Relaxed structures: Fm-3m ZrO2(110) on P4mm BaTiO3(110)

4 cells of ZrO2(110) on 3 of BaTiO3(110), with [1-10] along [1-11]; the film is strained by −2.7% and −4.2% in the plane and +3.1% along its normal. The learned potential PET-MAD placed the film on the substrate, for up to three pairs of terminations. DFT then relaxed up to 6 Å on each side of the interface, with the rest of the substrate held and the rest of the film rigid, and the same atoms of each slab alone.

The interface (21 Ba, 151 O, 21 Ti and 44 Zr atoms), relaxed in r2SCAN+rVV10:
237
Lattice="4.0379 5.6231 0 -8.0758 5.6231 0 0 0 53.76" pbc="T T F"
O -6.103 7.019 6.933
O -2.065 7.019 6.933
O 1.973 7.019 6.933
Ba -4.04 5.618 7.954
Ba -0.002 5.618 7.954
Ba -4.04 11.241 7.954
O -4.111 2.929 8.116
O -0.074 2.929 8.116
O -4.111 8.552 8.116
Ti -1.979 2.592 8.197
Ti -6.017 8.215 8.197
Ti -1.979 8.215 8.197
O -6.12 4.353 9.44
O -2.082 4.353 9.44
O 1.956 4.353 9.44
O -2.053 1.456 9.603
O -6.091 7.079 9.603
O -2.053 7.079 9.603
Ti -5.972 5.542 10.909
Ti -1.935 5.542 10.909
Ti 2.103 5.542 10.909
O -4.129 5.612 10.907
O -0.091 5.612 10.907
O 3.947 5.612 10.907
Ba 0.016 2.79 10.953
Ba -4.022 8.413 10.953
Ba 0.016 8.413 10.953
O -2.063 4.217 12.335
O 1.974 4.217 12.335
O -6.101 7.029 12.335
O -2.063 7.029 12.335
O 1.974 7.029 12.335
O -2.063 9.841 12.335
Ti -1.951 2.812 13.741
O -0.085 2.812 13.741
Ba -8.063 5.623 13.741
Ba -4.025 5.623 13.741
Ba 0.013 5.623 13.741
Ti -5.989 8.435 13.741
O -4.123 8.435 13.741
Ti -1.951 8.435 13.741
O -0.085 8.435 13.741
O -2.063 4.217 15.147
O 1.974 4.217 15.147
O -6.101 7.029 15.147
O -2.063 7.029 15.147
O 1.974 7.029 15.147
O -2.063 9.841 15.147
Ba -4.025 2.812 16.552
Ba 0.013 2.812 16.552
Ti -5.989 5.623 16.552
O -4.123 5.623 16.552
Ti -1.951 5.623 16.552
O -0.085 5.623 16.552
Ti 2.087 5.623 16.552
O 3.953 5.623 16.552
Ba -4.025 8.435 16.552
O -2.063 4.217 17.958
O 1.974 4.217 17.958
O -6.101 7.029 17.958
O -2.063 7.029 17.958
O 1.974 7.029 17.958
O -2.063 9.841 17.958
Ti -1.951 2.812 19.364
O -0.085 2.812 19.364
Ba -8.063 5.623 19.364
Ba -4.025 5.623 19.364
Ba 0.013 5.623 19.364
Ti -5.989 8.435 19.364
O -4.123 8.435 19.364
Ti -1.951 8.435 19.364
O -0.085 8.435 19.364
O -2.059 4.171 20.785
O 1.975 4.234 20.772
O -2.054 7.015 20.758
O 1.972 7.012 20.773
O -6.116 7.073 20.785
O -2.077 9.839 20.762
Ba 0.014 2.815 22.111
Ti 2.11 5.62 22.093
Ba -4.04 2.843 22.158
Ti -6.008 5.591 22.241
O -4.159 5.627 22.192
O -0.075 5.617 22.189
O 3.933 5.626 22.169
Ti -1.905 5.672 22.236
Ba -4.002 8.413 22.178
O -2.035 7.041 23.514
O -2.103 9.832 23.54
O 1.97 4.264 23.567
O 1.947 6.988 23.565
O -2.06 4.29 23.717
O -6.159 6.949 23.708
Ti -1.896 2.662 24.805
O -0.074 2.795 24.766
Ti 1.986 2.955 24.819
Ba -4.027 5.682 24.99
O -4.267 8.449 24.999
O -0.007 8.417 24.951
Ti -1.854 8.471 25.057
Ba -0.011 5.728 25.24
Ba -4.031 11.102 25.321
O -5.917 4.275 26.243
O -2.179 7.057 26.225
O -1.779 1.663 26.367
O 1.605 3.967 26.353
O -4.006 5.601 27.673
Zr -2.854 7.115 28.238
Zr -1.159 1.487 28.322
O 0.974 1.916 28.32
O -1.06 3.731 28.322
Zr -5.253 4.178 28.265
Zr 1.052 4.156 28.312
O 3.115 5.093 28.259
O 0.856 6.176 28.314
O -0.911 7.846 28.33
O -3.171 9.069 28.317
O -6.062 5.064 29.924
O -2.087 6.24 29.935
Zr -0.021 7.015 30.024
Zr -4.095 9.885 29.987
O -2.071 2.079 30.097
O 1.991 3.594 30.087
O -4.013 3.692 30.097
O -4.154 7.587 30.064
Zr -1.943 4.171 30.24
Zr -6.222 7.12 30.232
O -0.1 0.709 30.32
O 0.001 4.94 30.335
Zr -3.114 7.068 31.936
O -1.075 7.698 31.901
O -3.051 9.213 31.878
O 1.004 2.173 32.015
O -1.1 3.488 32.024
Zr -5.051 4.221 31.95
O -3.016 4.969 32.019
O -5.148 6.326 32.018
O 0.98 6.427 32.05
Zr -1.062 1.364 32.056
Zr 0.977 4.296 32.06
O 2.969 4.86 32.056
O -0.06 0.742 33.858
O -2.049 2.11 33.858
O -4.098 3.554 33.858
O 1.959 3.554 33.858
Zr -2.064 4.237 33.858
O -6.087 4.922 33.858
O -0.03 4.922 33.858
O -2.079 6.366 33.858
Zr -6.102 7.049 33.858
Zr -0.045 7.049 33.858
O -4.068 7.733 33.858
Zr -4.083 9.86 33.858
Zr -1.054 1.425 35.71
O 0.98 2.11 35.71
O -1.069 3.554 35.71
Zr -5.092 4.237 35.71
Zr 0.965 4.237 35.71
O -3.058 4.922 35.71
O 2.999 4.922 35.71
O -5.107 6.366 35.71
O 0.95 6.366 35.71
Zr -3.073 7.049 35.71
O -1.039 7.733 35.71
O -3.088 9.177 35.71
O -0.06 0.742 37.562
O -2.049 2.11 37.562
O -4.098 3.554 37.562
O 1.959 3.554 37.562
Zr -2.064 4.237 37.562
O -6.087 4.922 37.562
O -0.03 4.922 37.562
O -2.079 6.366 37.562
Zr -6.102 7.049 37.562
Zr -0.045 7.049 37.562
O -4.068 7.733 37.562
Zr -4.083 9.86 37.562
Zr -1.054 1.425 39.413
O 0.98 2.11 39.414
O -1.069 3.554 39.414
Zr -5.092 4.237 39.413
Zr 0.965 4.237 39.413
O -3.058 4.922 39.414
O 2.999 4.922 39.414
O -5.107 6.366 39.414
O 0.95 6.366 39.414
Zr -3.073 7.049 39.413
O -1.039 7.733 39.414
O -3.088 9.177 39.414
O -0.06 0.742 41.266
O -2.049 2.11 41.266
O -4.098 3.554 41.266
O 1.959 3.554 41.266
Zr -2.064 4.237 41.265
O -6.087 4.922 41.266
O -0.03 4.922 41.266
O -2.079 6.366 41.266
Zr -6.102 7.049 41.265
Zr -0.045 7.049 41.265
O -4.068 7.733 41.266
Zr -4.083 9.86 41.265
Zr -1.053 1.424 43.042
Zr -5.091 4.235 43.042
Zr 0.966 4.235 43.042
Zr -3.072 7.047 43.042
O 0.986 2.106 43.109
O -1.059 3.548 43.108
O -3.051 4.917 43.109
O 3.005 4.917 43.109
O -5.096 6.359 43.108
O 0.96 6.359 43.108
O -1.033 7.729 43.109
O -3.078 9.171 43.108
O -0.063 0.745 44.948
O -4.101 3.557 44.948
O 1.956 3.557 44.948
O -2.082 6.368 44.948
O -2.061 2.12 44.953
O -6.099 4.932 44.953
O -0.042 4.932 44.953
O -4.08 7.743 44.953
Zr -2.068 4.241 45.121
Zr -6.106 7.052 45.121
Zr -0.049 7.052 45.121
Zr -4.087 9.864 45.121
Zr -1.058 1.427 46.591
Zr -5.096 4.239 46.591
Zr 0.961 4.239 46.591
Zr -3.077 7.05 46.591
O 0.95 2.125 46.852
O -1.036 3.533 46.859
O -3.088 4.937 46.852
O 2.969 4.937 46.852
O -5.074 6.345 46.859
O 0.983 6.345 46.859
O -1.069 7.748 46.852
O -3.055 9.157 46.859

The strained slab of Fm-3m ZrO2(110) alone (88 O and 44 Zr atoms), relaxed in r2SCAN+rVV10:
132
Lattice="4.0379 5.6231 0 -8.0758 5.6231 0 0 0 33.6" pbc="T T F"
O -0.54 3.188 7.141
O -4.579 6 7.14
O 3.182 4.799 7.643
O -0.856 7.611 7.644
O 1.221 6.176 7.798
O -2.817 8.987 7.797
Zr 1.126 4.041 7.943
Zr -4.854 4.154 7.95
Zr -2.912 6.853 7.943
Zr -0.817 1.342 7.95
O 1.292 1.886 8.035
O -2.746 4.697 8.035
Zr 0.14 6.915 9.325
Zr -3.897 9.726 9.324
O -0.024 4.685 9.546
O -4.061 7.496 9.545
O -1.823 2.182 9.553
O -5.86 4.993 9.553
O -0.038 0.535 9.787
O -4.076 3.347 9.787
O 2.159 3.603 9.782
O -1.879 6.415 9.782
Zr -2.084 4.254 9.87
Zr -6.123 7.065 9.87
O 0.875 6.418 11.393
O -3.163 9.229 11.393
O 0.918 2.154 11.537
O -3.12 4.966 11.537
Zr -1.083 1.383 11.595
Zr -5.121 4.195 11.595
Zr 0.997 4.283 11.6
Zr -3.041 7.095 11.6
O -1.103 3.579 11.655
O -5.14 6.391 11.654
O 2.893 4.994 11.789
O -1.145 7.806 11.789
O -0.06 0.742 13.444
O -2.049 2.109 13.444
O -4.098 3.553 13.444
O 1.959 3.553 13.444
Zr -2.064 4.236 13.443
O -6.087 4.921 13.444
O -0.03 4.921 13.444
O -2.079 6.365 13.444
Zr -6.102 7.048 13.443
Zr -0.045 7.048 13.443
O -4.068 7.733 13.444
Zr -4.083 9.86 13.443
Zr -1.055 1.425 15.295
O 0.979 2.109 15.296
O -1.07 3.553 15.296
Zr -5.093 4.236 15.295
Zr 0.964 4.236 15.295
O -3.059 4.921 15.296
O 2.998 4.921 15.296
O -5.108 6.365 15.296
O 0.949 6.365 15.296
Zr -3.074 7.048 15.295
O -1.04 7.733 15.296
O -3.089 9.177 15.296
O -0.06 0.742 17.148
O -2.049 2.109 17.148
O -4.098 3.553 17.148
O 1.959 3.553 17.148
Zr -2.064 4.236 17.147
O -6.087 4.921 17.148
O -0.03 4.921 17.148
O -2.079 6.365 17.148
Zr -6.102 7.048 17.147
Zr -0.045 7.048 17.147
O -4.068 7.733 17.148
Zr -4.083 9.86 17.147
Zr -1.055 1.425 18.999
O 0.979 2.109 19
O -1.07 3.553 18.999
Zr -5.093 4.236 18.999
Zr 0.964 4.236 18.999
O -3.059 4.921 19
O 2.998 4.921 19
O -5.108 6.365 18.999
O 0.949 6.365 18.999
Zr -3.074 7.048 18.999
O -1.04 7.733 19
O -3.089 9.177 18.999
O -0.06 0.742 20.851
O -2.049 2.109 20.852
O -4.098 3.553 20.851
O 1.959 3.553 20.851
Zr -2.064 4.236 20.851
O -6.087 4.921 20.852
O -0.03 4.921 20.852
O -2.079 6.365 20.851
Zr -6.102 7.048 20.851
Zr -0.045 7.048 20.851
O -4.068 7.733 20.852
Zr -4.083 9.86 20.851
Zr -1.054 1.423 22.628
Zr -5.091 4.235 22.628
Zr 0.965 4.235 22.628
Zr -3.072 7.046 22.628
O 0.986 2.105 22.695
O -1.059 3.547 22.693
O -3.052 4.917 22.695
O 3.005 4.917 22.695
O -5.097 6.359 22.693
O 0.96 6.359 22.693
O -1.033 7.728 22.695
O -3.078 9.17 22.693
O -0.064 0.745 24.534
O -2.062 2.119 24.539
O -4.102 3.556 24.534
O 1.955 3.556 24.534
O -6.1 4.931 24.539
O -0.043 4.931 24.539
O -2.083 6.368 24.534
O -4.081 7.743 24.539
Zr -2.068 4.24 24.707
Zr -6.106 7.052 24.707
Zr -0.049 7.052 24.707
Zr -4.087 9.863 24.707
Zr -1.059 1.426 26.177
Zr -5.097 4.238 26.177
Zr 0.96 4.238 26.177
Zr -3.078 7.05 26.177
O 0.95 2.125 26.438
O -1.036 3.533 26.445
O -3.088 4.936 26.438
O 2.969 4.936 26.438
O -5.074 6.344 26.445
O 0.983 6.344 26.445
O -1.069 7.748 26.438
O -3.055 9.156 26.445
